Relaxed structures from a DFT study of the reaction InCH3(g) → InCH3* (adsorption of a growth species) on H-covered GaN(0001)-2×2 with N adatoms

They can include metastable forms and reference structures, such as a clean host or a free molecule. Learned potentials proposed many of the starting structures, and made any amorphous part.

A slab (B3CF9Ga48H18InN51), relaxed in r2SCAN+rVV10 with the first 45 atoms held:
131
Lattice="11.0051 0 0 -5.5026 9.5307 0 0 0 27.5" pbc="T T F"
F 3.091 1.156 6
F 8.459 2.099 6
F -0.544 3.099 6
F -2.412 4.332 6
F 2.956 5.276 6
F 4.958 6.276 6
F 3.091 7.509 6
F -2.546 8.453 6
F -0.544 9.453 6
B 3.668 0 6.457
B -1.834 3.177 6.457
B 3.668 6.354 6.457
H 9.171 0 6.987
H 0.917 1.588 6.987
H 6.42 1.588 6.987
H 3.668 3.177 6.987
H 0.917 4.765 6.987
H 6.42 4.765 6.987
H -1.834 6.354 6.987
H -4.585 7.942 6.987
H 0.917 7.942 6.987
N 3.668 0 7.997
N 9.171 0 7.997
N 0.917 1.588 7.997
N 6.42 1.588 7.997
N -1.834 3.177 7.997
N 3.668 3.177 7.997
N 0.917 4.765 7.997
N 6.42 4.765 7.997
N -1.834 6.354 7.997
N 3.668 6.354 7.997
N -4.585 7.942 7.997
N 0.917 7.942 7.997
Ga 1.834 0 8.635
Ga 7.337 0 8.635
Ga -0.917 1.588 8.635
Ga 4.586 1.588 8.635
Ga 1.834 3.177 8.635
Ga 7.337 3.177 8.635
Ga -0.917 4.765 8.635
Ga 4.585 4.765 8.635
Ga -3.668 6.354 8.635
Ga 1.834 6.354 8.635
Ga -0.917 7.942 8.635
Ga 4.585 7.942 8.635
N 7.342 0 10.576
N 4.585 1.595 10.572
N 10.091 1.578 10.58
N 1.836 3.189 10.573
N 7.333 3.161 10.572
N -0.911 4.771 10.574
N 4.574 4.759 10.582
N 1.829 6.34 10.581
N -3.666 6.368 10.564
N -0.914 7.941 10.58
N 4.585 7.947 10.572
N -3.67 9.53 10.584
Ga 3.676 0.009 11.227
Ga 0.923 1.598 11.215
Ga 6.403 1.582 11.234
Ga -1.828 3.181 11.209
Ga 3.667 3.163 11.245
Ga 6.422 4.764 11.175
Ga -1.827 6.35 11.226
Ga 3.666 6.367 11.228
Ga 0.923 7.93 11.215
Ga 6.403 7.951 11.235
Ga 3.678 9.521 11.244
Ga 0.906 4.766 11.26
N 0.935 1.616 13.137
N 6.434 4.767 13.078
N 0.934 7.919 13.137
N 3.686 0.018 13.188
N 6.389 1.571 13.183
N -1.829 3.181 13.155
N 3.671 3.152 13.199
N 0.885 4.765 13.219
N -1.831 6.35 13.165
N 3.672 6.38 13.19
N 6.389 7.958 13.183
N 3.685 9.513 13.197
Ga 7.323 3.183 13.743
Ga 4.617 4.767 13.731
Ga 7.321 6.349 13.748
Ga 1.831 0.026 13.779
Ga -0.89 1.595 13.778
Ga 1.835 6.346 13.849
Ga -0.89 7.94 13.778
Ga 1.829 9.506 13.785
Ga 4.585 1.587 13.931
Ga 1.833 3.186 13.855
Ga -0.963 4.764 13.891
Ga 4.585 7.942 13.932
N 7.294 3.186 15.638
N 4.672 4.767 15.605
N 7.293 6.346 15.643
N 1.826 0.059 15.684
N -0.849 1.598 15.687
N -0.849 7.936 15.687
N 1.825 9.473 15.688
N 1.837 3.216 15.794
N 1.838 6.316 15.79
N -1.058 4.766 15.94
N 4.592 1.587 16.113
N 4.591 7.946 16.113
Ga 9.102 0.147 16.448
Ga 0.944 1.61 16.442
Ga 6.58 1.573 16.436
Ga 9.056 3.027 16.4
Ga 6.446 4.765 16.361
Ga -1.948 6.506 16.4
Ga 0.944 7.92 16.442
Ga -4.425 7.961 16.436
Ga -1.903 9.386 16.448
Ga 3.665 3.359 16.469
Ga 0.819 4.767 16.49
Ga 3.665 6.173 16.468
N 8.248 1.601 17.648
N -2.757 7.934 17.648
H 6.5 4.761 17.94
H 0.943 1.581 18.028
N 3.465 4.766 17.967
H 0.944 7.943 18.028
H 4.285 4.766 18.574
H 8.254 1.623 18.663
H -2.752 7.914 18.664
In 1.514 4.77 18.971
C 1.849 4.748 21.102
H 2.759 5.305 21.33
H 1.984 3.713 21.423
H 1.013 5.177 21.651

A slab (B3CF9Ga48H18InN51), relaxed in r2SCAN+rVV10 with the first 45 atoms held:
131
Lattice="11.0051 0 0 -5.5026 9.5307 0 0 0 27.5" pbc="T T F"
F 3.091 1.156 6
F 8.459 2.099 6
F -0.544 3.099 6
F -2.412 4.332 6
F 2.956 5.276 6
F 4.958 6.276 6
F 3.091 7.509 6
F -2.546 8.453 6
F -0.544 9.453 6
B 3.668 0 6.457
B -1.834 3.177 6.457
B 3.668 6.354 6.457
H 9.171 0 6.987
H 0.917 1.588 6.987
H 6.42 1.588 6.987
H 3.668 3.177 6.987
H 0.917 4.765 6.987
H 6.42 4.765 6.987
H -1.834 6.354 6.987
H -4.585 7.942 6.987
H 0.917 7.942 6.987
N 3.668 0 7.997
N 9.171 0 7.997
N 0.917 1.588 7.997
N 6.42 1.588 7.997
N -1.834 3.177 7.997
N 3.668 3.177 7.997
N 0.917 4.765 7.997
N 6.42 4.765 7.997
N -1.834 6.354 7.997
N 3.668 6.354 7.997
N -4.585 7.942 7.997
N 0.917 7.942 7.997
Ga 1.834 0 8.635
Ga 7.337 0 8.635
Ga -0.917 1.588 8.635
Ga 4.586 1.588 8.635
Ga 1.834 3.177 8.635
Ga 7.337 3.177 8.635
Ga -0.917 4.765 8.635
Ga 4.585 4.765 8.635
Ga -3.668 6.354 8.635
Ga 1.834 6.354 8.635
Ga -0.917 7.942 8.635
Ga 4.585 7.942 8.635
N 7.344 0.012 10.574
N 4.591 1.597 10.572
N 10.079 1.587 10.581
N 1.838 3.175 10.572
N 7.34 3.168 10.581
N -0.916 4.769 10.574
N 4.585 4.755 10.584
N 1.839 6.343 10.572
N 7.333 6.356 10.572
N -0.928 7.941 10.572
N 4.59 7.951 10.572
N -3.677 9.525 10.584
Ga 3.669 0.017 11.218
Ga 0.904 1.587 11.215
Ga 6.408 1.598 11.245
Ga -1.829 3.185 11.244
Ga 3.674 3.165 11.244
Ga 0.91 4.763 11.226
Ga 6.425 4.753 11.215
Ga -1.833 6.346 11.226
Ga 3.683 6.363 11.218
Ga 0.915 7.938 11.175
Ga 6.406 7.941 11.244
Ga 3.683 9.526 11.245
N 0.888 1.588 13.137
N 6.434 4.74 13.137
N 0.911 7.932 13.078
N 3.67 0.036 13.174
N 6.397 1.597 13.199
N -1.818 3.206 13.211
N 3.674 3.153 13.197
N 0.912 4.762 13.165
N -1.834 6.348 13.165
N 3.698 6.373 13.174
N 6.396 7.935 13.197
N 3.687 9.516 13.199
Ga 1.839 6.37 13.743
Ga -0.905 7.955 13.743
Ga 1.818 9.503 13.736
Ga 1.817 0.018 13.779
Ga 10.081 1.596 13.85
Ga 1.817 3.155 13.783
Ga 7.347 3.174 13.85
Ga 4.609 4.76 13.779
Ga 7.326 6.328 13.783
Ga 4.584 1.588 13.932
Ga -0.895 4.803 13.892
Ga 4.585 7.941 13.932
N 1.85 6.397 15.638
N -0.888 7.977 15.638
N 1.791 9.456 15.609
N 1.789 0.038 15.684
N 1.793 3.122 15.691
N 4.64 4.746 15.684
N 7.309 6.291 15.691
N 10.054 1.606 15.791
N 7.369 3.156 15.791
N -0.846 4.889 15.94
N 4.581 1.586 16.113
N 4.586 7.937 16.113
Ga 0.884 1.575 16.442
Ga 3.577 3.312 16.448
Ga 6.425 4.73 16.442
Ga 1.106 4.791 16.4
Ga 3.604 6.208 16.435
Ga -1.906 6.53 16.4
Ga -4.423 7.931 16.448
Ga 0.903 7.918 16.361
Ga -1.928 9.402 16.436
Ga 9.016 0.096 16.469
Ga 6.579 1.503 16.47
Ga -1.784 3.263 16.49
N 2.747 4.779 17.647
N -2.737 7.945 17.648
H 0.876 7.867 17.939
N 7.897 0.975 17.968
H 0.905 1.557 18.028
H 6.399 4.739 18.028
H 7.487 0.264 18.574
H 2.726 4.786 18.663
H -2.721 7.931 18.663
In 8.875 2.664 18.972
C 8.685 2.383 21.102
H 8.76 1.319 21.332
H 7.701 2.738 21.414
H -1.559 2.929 21.656

A slab (B3CF9Ga48H18InN51), relaxed in r2SCAN+rVV10 with the first 45 atoms held:
131
Lattice="11.0051 0 0 -5.5026 9.5307 0 0 0 27.5" pbc="T T F"
F 3.091 1.156 6
F 8.459 2.099 6
F -0.544 3.099 6
F -2.412 4.332 6
F 2.956 5.276 6
F 4.958 6.276 6
F 3.091 7.509 6
F -2.546 8.453 6
F -0.544 9.453 6
B 3.668 0 6.457
B -1.834 3.177 6.457
B 3.668 6.354 6.457
H 9.171 0 6.987
H 0.917 1.588 6.987
H 6.42 1.588 6.987
H 3.668 3.177 6.987
H 0.917 4.765 6.987
H 6.42 4.765 6.987
H -1.834 6.354 6.987
H -4.585 7.942 6.987
H 0.917 7.942 6.987
N 3.668 0 7.997
N 9.171 0 7.997
N 0.917 1.588 7.997
N 6.42 1.588 7.997
N -1.834 3.177 7.997
N 3.668 3.177 7.997
N 0.917 4.765 7.997
N 6.42 4.765 7.997
N -1.834 6.354 7.997
N 3.668 6.354 7.997
N -4.585 7.942 7.997
N 0.917 7.942 7.997
Ga 1.834 0 8.635
Ga 7.337 0 8.635
Ga -0.917 1.588 8.635
Ga 4.586 1.588 8.635
Ga 1.834 3.177 8.635
Ga 7.337 3.177 8.635
Ga -0.917 4.765 8.635
Ga 4.585 4.765 8.635
Ga -3.668 6.354 8.635
Ga 1.834 6.354 8.635
Ga -0.917 7.942 8.635
Ga 4.585 7.942 8.635
N 7.348 0.01 10.564
N -0.917 1.587 10.584
N 4.587 1.596 10.574
N 1.844 3.185 10.573
N 7.334 3.178 10.58
N -0.912 4.768 10.572
N 4.576 4.755 10.581
N 1.835 6.34 10.582
N -3.671 6.358 10.576
N -0.928 7.931 10.572
N 4.59 7.944 10.572
N -3.679 9.527 10.58
Ga 3.668 0.007 11.209
Ga 0.923 1.598 11.215
Ga 6.412 1.593 11.226
Ga -1.83 3.188 11.227
Ga 0.905 4.758 11.245
Ga 6.406 4.764 11.215
Ga -1.832 6.336 11.234
Ga 3.681 6.358 11.229
Ga 0.915 7.944 11.175
Ga 6.406 7.945 11.244
Ga 3.684 9.521 11.235
Ga 3.675 3.168 11.26
N 0.932 1.617 13.137
N 6.39 4.768 13.137
N 0.912 7.956 13.078
N 3.67 0.007 13.155
N 6.415 1.59 13.165
N 3.684 3.149 13.219
N -1.827 3.201 13.188
N 0.894 4.755 13.198
N -1.834 6.319 13.183
N 3.689 6.37 13.19
N 6.396 7.948 13.197
N 3.697 9.512 13.183
Ga 1.82 6.382 13.731
Ga -0.905 7.933 13.743
Ga 1.838 9.515 13.748
Ga 1.826 0.026 13.778
Ga -0.893 1.598 13.779
Ga 7.322 3.199 13.778
Ga 7.318 6.337 13.785
Ga 4.607 1.548 13.891
Ga 1.843 3.181 13.854
Ga -0.918 4.764 13.932
Ga 4.578 4.762 13.85
Ga 4.585 7.941 13.933
N 1.792 6.429 15.606
N -0.888 7.91 15.638
N 1.849 9.489 15.643
N 1.808 0.064 15.687
N -0.862 1.611 15.684
N 7.297 3.232 15.687
N 7.291 6.317 15.688
N 1.866 3.199 15.793
N 4.552 4.749 15.792
N 4.657 1.467 15.94
N -0.922 4.77 16.112
N 4.585 7.949 16.114
Ga 9.107 0.148 16.436
Ga 0.923 1.623 16.441
Ga 6.609 1.565 16.4
Ga 9.08 3.045 16.448
Ga 6.388 4.777 16.443
Ga -1.928 6.485 16.435
Ga -4.423 7.956 16.448
Ga 0.903 7.965 16.361
Ga -1.906 9.357 16.4
Ga 3.718 3.093 16.49
Ga 1.076 4.854 16.468
Ga 3.514 6.259 16.47
N 8.25 1.579 17.648
N -2.737 7.944 17.647
H 0.873 8.011 17.94
H 0.9 1.612 18.027
H 6.413 4.79 18.028
N 2.394 5.382 17.968
H 1.983 6.091 18.574
H 8.229 1.574 18.664
H -2.721 7.959 18.663
In 3.35 3.679 18.972
C 3.166 3.953 21.104
H 2.239 4.485 21.32
H 4.005 4.555 21.456
H 3.172 3.003 21.634

A slab (B3CF9Ga48H18InN51), relaxed in r2SCAN+rVV10 with the first 45 atoms held:
131
Lattice="11.0051 0 0 -5.5026 9.5307 0 0 0 27.5" pbc="T T F"
F 3.091 1.156 6
F 8.459 2.099 6
F -0.544 3.099 6
F -2.412 4.332 6
F 2.956 5.276 6
F 4.958 6.276 6
F 3.091 7.509 6
F -2.546 8.453 6
F -0.544 9.453 6
B 3.668 0 6.457
B -1.834 3.177 6.457
B 3.668 6.354 6.457
H 9.171 0 6.987
H 0.917 1.588 6.987
H 6.42 1.588 6.987
H 3.668 3.177 6.987
H 0.917 4.765 6.987
H 6.42 4.765 6.987
H -1.834 6.354 6.987
H -4.585 7.942 6.987
H 0.917 7.942 6.987
N 3.668 0 7.997
N 9.171 0 7.997
N 0.917 1.588 7.997
N 6.42 1.588 7.997
N -1.834 3.177 7.997
N 3.668 3.177 7.997
N 0.917 4.765 7.997
N 6.42 4.765 7.997
N -1.834 6.354 7.997
N 3.668 6.354 7.997
N -4.585 7.942 7.997
N 0.917 7.942 7.997
Ga 1.834 0 8.635
Ga 7.337 0 8.635
Ga -0.917 1.588 8.635
Ga 4.586 1.588 8.635
Ga 1.834 3.177 8.635
Ga 7.337 3.177 8.635
Ga -0.917 4.765 8.635
Ga 4.585 4.765 8.635
Ga -3.668 6.354 8.635
Ga 1.834 6.354 8.635
Ga -0.917 7.942 8.635
Ga 4.585 7.942 8.635
N 7.341 0.004 10.575
N 4.589 1.593 10.568
N 10.082 1.574 10.583
N 1.834 3.193 10.573
N 7.332 3.16 10.572
N -0.91 4.768 10.579
N 4.58 4.762 10.581
N 1.83 6.347 10.59
N -3.666 6.365 10.566
N -0.907 7.938 10.579
N 4.58 7.952 10.572
N -3.672 9.525 10.575
Ga 3.675 0.007 11.216
Ga 0.919 1.592 11.195
Ga 6.405 1.581 11.248
Ga -1.835 3.177 11.211
Ga 3.674 3.163 11.233
Ga 6.427 4.757 11.187
Ga -1.825 6.353 11.218
Ga 3.672 6.369 11.226
Ga 0.929 7.945 11.228
Ga 6.397 7.95 11.229
Ga 0.908 4.772 11.258
Ga 3.665 9.517 11.262
N 0.931 1.603 13.11
N 6.443 4.757 13.094
N 3.679 0.004 13.159
N 6.388 1.577 13.19
N -1.835 3.18 13.163
N 3.677 3.153 13.174
N 0.893 4.778 13.244
N -1.825 6.351 13.16
N 3.683 6.383 13.188
N 0.946 7.95 13.157
N 6.378 7.953 13.173
N 3.664 9.509 13.22
Ga 4.616 4.763 13.728
Ga 7.324 6.356 13.732
Ga 1.83 0.014 13.759
Ga -0.889 1.585 13.77
Ga 1.848 3.154 13.793
Ga 7.32 3.163 13.793
Ga 1.861 6.39 13.829
Ga -0.888 7.948 13.775
Ga 7.317 0.015 13.878
Ga 4.576 1.57 13.94
Ga -0.978 4.763 13.856
Ga 4.584 7.945 13.958
N 4.684 4.756 15.602
N 7.328 6.366 15.625
N 1.807 0.044 15.656
N -0.838 1.589 15.658
N 1.833 3.187 15.749
N 7.338 3.188 15.698
N -0.842 7.935 15.677
N 7.295 0.02 15.797
N 1.871 6.361 15.807
N 4.531 1.564 15.963
N -1.005 4.776 16.026
Ga 0.895 4.778 16.113
N 4.59 7.931 16.126
Ga 6.476 4.787 16.278
Ga 0.932 1.582 16.43
Ga 9.104 3 16.445
Ga 3.672 3.304 16.434
Ga -1.931 6.534 16.42
Ga -4.429 7.963 16.437
Ga -1.912 9.401 16.4
Ga 9.106 0.164 16.491
Ga 3.697 6.137 16.537
Ga 0.929 7.971 16.487
Ga 6.514 1.689 16.716
N -2.759 7.953 17.637
N 8.433 1.613 17.722
N 3.582 4.659 17.911
H 6.569 4.928 17.903
H 0.962 1.568 18.002
H 0.864 7.905 18.057
H 2.877 4.653 18.648
H 8.497 1.63 18.735
H -2.746 7.96 18.652
In 5.426 3.429 18.861
C 5.538 4.277 20.872
H 6.384 4.962 20.933
H 4.62 4.833 21.07
H 5.657 3.498 21.624

A slab (B3CF9Ga48H18InN51), relaxed in r2SCAN+rVV10 with the first 45 atoms held:
131
Lattice="11.0051 0 0 -5.5026 9.5307 0 0 0 27.5" pbc="T T F"
F 3.091 1.156 6
F 8.459 2.099 6
F -0.544 3.099 6
F -2.412 4.332 6
F 2.956 5.276 6
F 4.958 6.276 6
F 3.091 7.509 6
F -2.546 8.453 6
F -0.544 9.453 6
B 3.668 0 6.457
B -1.834 3.177 6.457
B 3.668 6.354 6.457
H 9.171 0 6.987
H 0.917 1.588 6.987
H 6.42 1.588 6.987
H 3.668 3.177 6.987
H 0.917 4.765 6.987
H 6.42 4.765 6.987
H -1.834 6.354 6.987
H -4.585 7.942 6.987
H 0.917 7.942 6.987
N 3.668 0 7.997
N 9.171 0 7.997
N 0.917 1.588 7.997
N 6.42 1.588 7.997
N -1.834 3.177 7.997
N 3.668 3.177 7.997
N 0.917 4.765 7.997
N 6.42 4.765 7.997
N -1.834 6.354 7.997
N 3.668 6.354 7.997
N -4.585 7.942 7.997
N 0.917 7.942 7.997
Ga 1.834 0 8.635
Ga 7.337 0 8.635
Ga -0.917 1.588 8.635
Ga 4.586 1.588 8.635
Ga 1.834 3.177 8.635
Ga 7.337 3.177 8.635
Ga -0.917 4.765 8.635
Ga 4.585 4.765 8.635
Ga -3.668 6.354 8.635
Ga 1.834 6.354 8.635
Ga -0.917 7.942 8.635
Ga 4.585 7.942 8.635
N 1.832 0.002 10.581
N 7.347 0.008 10.573
N 4.591 1.591 10.572
N 10.079 1.578 10.581
N 1.831 3.182 10.576
N 7.338 3.164 10.583
N -0.913 4.767 10.573
N 4.574 4.755 10.572
N -3.657 6.363 10.564
N 1.824 6.35 10.58
N -0.917 7.94 10.584
N 4.587 7.95 10.574
Ga 3.673 0.011 11.226
Ga 0.903 1.588 11.216
Ga 6.408 1.581 11.244
Ga -1.821 3.181 11.229
Ga 3.671 3.16 11.234
Ga 0.903 4.769 11.244
Ga 6.418 4.767 11.175
Ga -1.818 6.344 11.235
Ga 3.668 6.361 11.21
Ga 6.412 7.947 11.226
Ga 0.923 7.952 11.214
Ga 3.676 9.522 11.26
N 0.887 1.592 13.138
N 6.414 4.779 13.078
N 0.932 7.97 13.135
N 3.676 0.024 13.187
N 6.397 1.58 13.197
N 3.668 3.143 13.182
N -1.812 3.192 13.191
N 0.893 4.772 13.198
N -1.805 6.335 13.184
N 3.67 6.361 13.156
N 6.415 7.943 13.164
N 3.685 9.504 13.219
Ga 7.324 3.206 13.73
Ga 4.598 4.757 13.742
Ga 7.341 6.338 13.748
Ga 1.819 0.022 13.777
Ga 7.346 0.005 13.849
Ga 1.815 3.16 13.784
Ga 1.826 6.38 13.779
Ga -0.893 7.952 13.778
Ga 4.583 1.587 13.929
Ga 10.081 1.584 13.855
Ga -0.917 4.763 13.934
Ga 4.608 7.903 13.892
N 7.296 3.254 15.604
N 4.615 4.734 15.639
N 7.353 6.312 15.643
N 1.795 0.055 15.685
N 1.788 3.141 15.686
N 1.808 6.418 15.689
N -0.861 7.963 15.683
N 7.368 0.025 15.785
N 10.056 1.57 15.8
N 4.658 7.821 15.941
N 4.577 1.593 16.106
N -0.918 4.769 16.118
Ga 0.89 1.6 16.447
Ga 3.574 3.309 16.433
Ga 1.078 4.779 16.449
Ga 6.407 4.789 16.361
Ga 3.597 6.18 16.401
Ga -1.897 6.5 16.438
Ga -4.395 7.919 16.4
Ga 0.925 7.981 16.435
Ga -1.925 9.398 16.445
Ga 6.571 1.678 16.458
Ga 9.013 3.076 16.477
Ga 3.718 9.446 16.492
N 2.766 4.766 17.648
N -2.752 7.934 17.648
H 6.374 4.831 17.94
H 0.937 1.613 18.028
N 7.876 2.193 17.965
H 0.91 7.991 18.026
H 7.458 2.899 18.572
H 2.783 4.779 18.663
H -2.763 7.934 18.665
In 8.708 0.427 18.965
C 8.254 0.548 21.072
H 7.667 1.443 21.273
H 2.179 9.2 21.37
H 9.171 0.579 21.661
